Crystal record: AgCd2AlS4 (Aem2)

AgCd2AlS4 was built from AgCd2AlS4 (I-42m; itself a constructed crystal) by rearranging the Al and Cd atoms into a pattern of space group Aem2.

VASP relaxed the cell in HSE06, with PBE PAW potentials (Al, S, Ag, Cd), a 450 eV cutoff, Gaussian smearing of 0.02 eV, 25% exact exchange screened at 0.2 1/Å, and energies, forces and stresses corrected to twice the k-points along each axis by r2SCAN's change. A copy was also relaxed with r2SCAN (VASP) and the machine-learned potential SevenNet-0.

Computing times, on virtual CPUs of a shared Intel Xeon server
Method | k-points | One run
HSE06 (VASP) | 3×3×2 | 7 min on 16 CPUs
r2SCAN (VASP) | 4×4×3 | 4.5 min on 2 CPUs
r2SCAN+D3(BJ) (VASP) | 4×4×3 | 6.4 min on 2 CPUs
mTASK (VASP) | 4×4×3 | 6.6 min on 1 CPU
HSEsol (VASP) | 2×2×2 | 2.1 min on 12 CPUs
SevenNet-0 | n/a | under 1 s on 1 CPU
One run is the wall time to compute the 16-atom cell from scratch, at fixed geometry with those k-points, plus any analysis of its bands, orbitals and charges, which differs between methods. Semilocal runs correct the energies, forces and stresses of HSE06 (VASP) for a coarse k-mesh, and a single run's time leaves them out.

The formation energy's elemental references include the S8 molecule. The HSE06 k-mesh is coarse, which can put its gap about 0.05 eV off.

{"space_group": "Aem2 (No. 39)", "abc_angstrom": [8.045, 7.915, 11.785], "angles": [90, 90, 90], "sites": [["Cd", "4c", 0.2404, 0.25, 0.2504], ["S", "4c", 0.0032, 0.25, 0.4013], ["S", "4c", 0.5006, 0.25, 0.3644], ["S", "8d", 0.2306, 0.0004, 0.1147], ["Ag", "4c", 0.2327, 0.25, 0.752], ["Al", "4a", 0, 0, 0.0092], ["Cd", "4b", 0.5, 0, 0.4933]]}

Band gap (eV): HSE06 gives 2.05, r2SCAN gives 1.44
Formation energy (eV/atom): HSE06 gives −0.777, r2SCAN gives −0.818, SevenNet-0 gives −0.671
Volume per atom (Å³): HSE06 gives 23.45, r2SCAN gives 23.28, SevenNet-0 gives 23.99
Bulk modulus (GPa): SevenNet-0 gives 53

In HSE06 the gap is nearly direct in this ordered cell; the valence edge is mainly S p; the conduction edge is mainly S s and Cd s. mTASK in the program VASP disagrees on the band gap, giving 2.78 eV.

At 0 K, SevenNet-0 finds no imaginary vibration at the zone centre. In HSE06 another ordering, of space group I-42m, lies 42 meV/atom lower.